Relaxed surfaces of Ni3Ge (Pm-3m)

Miller indices refer to the conventional cell with roughly a = 3.5 Å. A slab's termination, or an adsorbate's site, needn't be the most stable one. Unless it was free, the lattice is the bulk crystal's, which may come from another functional.

A (111) slab (6 Ge and 18 Ni atoms, net moment 3.2 μB), relaxed in r2SCAN:
24
Lattice="4.9959 0 0 2.498 4.3266 0 0 0 24.1779" pbc="T T F"
Ge 4.996 2.884 6.891
Ni 1.25 0.722 7.034
Ni 3.746 0.722 7.034
Ni 2.498 2.883 7.034
Ge 2.498 1.442 9.024
Ni 4.996 1.446 9.029
Ni 3.75 3.604 9.029
Ni 6.242 3.604 9.029
Ge 0 0 11.073
Ni 2.498 0.003 11.065
Ni 1.251 2.162 11.065
Ni 3.745 2.162 11.065
Ni 1.251 0.722 13.113
Ni 3.745 0.722 13.113
Ni 2.498 2.882 13.113
Ge 4.996 2.884 13.105
Ni 4.996 1.439 15.149
Ni 3.744 3.607 15.149
Ni 6.248 3.607 15.149
Ge 2.498 1.442 15.154
Ni 2.498 0.002 17.144
Ni 1.25 2.163 17.144
Ni 3.746 2.163 17.144
Ge 0 0 17.287

A (221) slab (9 Ge and 27 Ni atoms, net moment 5.1 μB), relaxed in r2SCAN with the first 16 atoms held:
36
Lattice="4.9959 0 0 2.498 7.4939 0 0 0 23.9892" pbc="T T F"
Ge 2.498 5.829 9.934
Ni 4.996 5.829 9.934
Ni 1.249 3.747 10.523
Ni 3.747 3.747 10.523
Ni 2.498 1.665 11.111
Ge 4.996 1.665 11.111
Ni 3.747 7.078 11.7
Ni 6.245 7.078 11.7
Ni 2.498 4.996 12.289
Ge 4.996 4.996 12.289
Ni 1.249 2.914 12.878
Ni 3.747 2.914 12.878
Ge 2.498 0.833 13.467
Ni 4.996 0.833 13.467
Ni 3.747 6.245 14.055
Ni 6.245 6.245 14.055
Ni 1.257 1.134 7.149
Ni 3.739 1.134 7.149
Ge 4.996 6.569 7.471
Ni 2.498 6.635 7.638
Ni 3.755 4.617 8.193
Ni 6.237 4.617 8.193
Ge 2.498 2.601 8.609
Ni 4.996 2.518 8.738
Ni 1.262 0.419 9.376
Ni 3.734 0.419 9.376
Ge 2.498 4.138 14.627
Ni 4.996 4.169 14.603
Ni 1.226 2.048 15.293
Ni 3.77 2.048 15.293
Ni 2.498 0 15.795
Ge 2.498 7.491 15.892
Ni 3.737 5.439 16.346
Ni 6.255 5.439 16.346
Ni 2.498 3.376 16.899
Ge 4.996 3.472 16.928

A (110) slab (10 Ge and 30 Ni atoms, net moment 5.7 μB), relaxed in r2SCAN:
40
Lattice="4.9959 0 0 0 7.0653 0 0 0 26.4699" pbc="T T F"
Ge 0 0 7.107
Ni 2.498 0 7.085
Ni 1.246 1.712 8.285
Ni 3.75 1.712 8.285
Ni 1.246 5.354 8.285
Ni 3.75 5.354 8.285
Ge 2.498 3.533 9.268
Ni 0 3.533 9.417
Ge 2.498 0 9.534
Ni 0 0 9.598
Ni 1.253 1.798 10.744
Ni 3.743 1.798 10.744
Ni 1.253 5.268 10.744
Ni 3.743 5.268 10.744
Ge 0 0 12.027
Ni 2.498 0 11.983
Ge 0 3.533 11.971
Ni 2.498 3.533 11.962
Ni 1.249 1.766 13.235
Ni 3.747 1.766 13.235
Ni 1.249 5.299 13.235
Ni 3.747 5.299 13.235
Ge 2.498 3.533 14.443
Ni 0 0 14.508
Ge 2.498 0 14.499
Ni 0 3.533 14.487
Ni 1.245 1.735 15.726
Ni 3.751 1.735 15.726
Ni 1.245 5.33 15.726
Ni 3.751 5.33 15.726
Ge 0 3.533 16.936
Ni 2.498 3.533 16.872
Ni 2.498 0 17.053
Ge 0 0 17.202
Ni 1.252 1.821 18.185
Ni 3.744 1.821 18.185
Ni 1.252 5.244 18.185
Ni 3.744 5.244 18.185
Ni 0 3.533 19.385
Ge 2.498 3.533 19.363

A (211) slab (16 Ge and 48 Ni atoms, net moment 7.8 μB), relaxed in r2SCAN:
64
Lattice="4.9959 0 0 0 12.2375 0 0 0 25.5176" pbc="T T F"
Ni 0 10.28 7.14
Ge 2.498 10.446 7.06
Ni 1.244 0.093 7.803
Ni 3.752 0.093 7.803
Ni 1.243 6.21 7.895
Ni 3.753 6.21 7.895
Ge 0 8.189 8.32
Ni 2.498 8.321 8.255
Ge 0 2.122 8.358
Ni 2.498 2.06 8.498
Ni 1.236 4.065 9.118
Ni 3.76 4.065 9.118
Ni 1.243 10.237 9.19
Ni 3.753 10.237 9.19
Ni 0 0.04 9.913
Ge 2.498 0.03 9.909
Ni 0 6.086 9.926
Ge 2.498 6.09 9.893
Ni 1.254 8.145 10.51
Ni 3.742 8.145 10.51
Ni 1.243 2.061 10.629
Ni 3.753 2.061 10.629
Ge 0 4.063 11.31
Ni 2.498 4.085 11.302
Ge 0 10.194 11.328
Ni 2.498 10.191 11.316
Ni 1.252 0.005 12.047
Ni 3.743 0.005 12.047
Ni 1.252 6.12 12.047
Ni 3.744 6.12 12.047
Ni 0 8.164 12.707
Ge 2.498 8.159 12.723
Ni 0 2.034 12.811
Ge 2.498 2.039 12.794
Ni 1.252 4.078 13.471
Ni 3.744 4.078 13.471
Ni 1.252 10.193 13.471
Ni 3.743 10.193 13.471
Ge 0 0.004 14.189
Ni 2.498 0.007 14.202
Ge 0 6.135 14.208
Ni 2.498 6.113 14.215
Ni 1.243 8.137 14.888
Ni 3.753 8.137 14.888
Ni 1.254 2.052 15.007
Ni 3.742 2.052 15.007
Ni 0 4.111 15.592
Ge 2.498 4.108 15.625
Ni 0 10.158 15.605
Ge 2.498 10.168 15.609
Ni 1.243 12.199 16.327
Ni 3.753 12.199 16.327
Ni 1.236 6.133 16.4
Ni 3.76 6.133 16.4
Ni 2.498 8.137 17.02
Ge 0 2.009 17.198
Ge 0 8.076 17.16
Ni 2.498 1.877 17.263
Ni 1.243 3.988 17.623
Ni 3.753 3.988 17.623
Ni 1.244 10.105 17.714
Ni 3.752 10.105 17.714
Ni 0 12.156 18.378
Ge 2.498 11.99 18.458
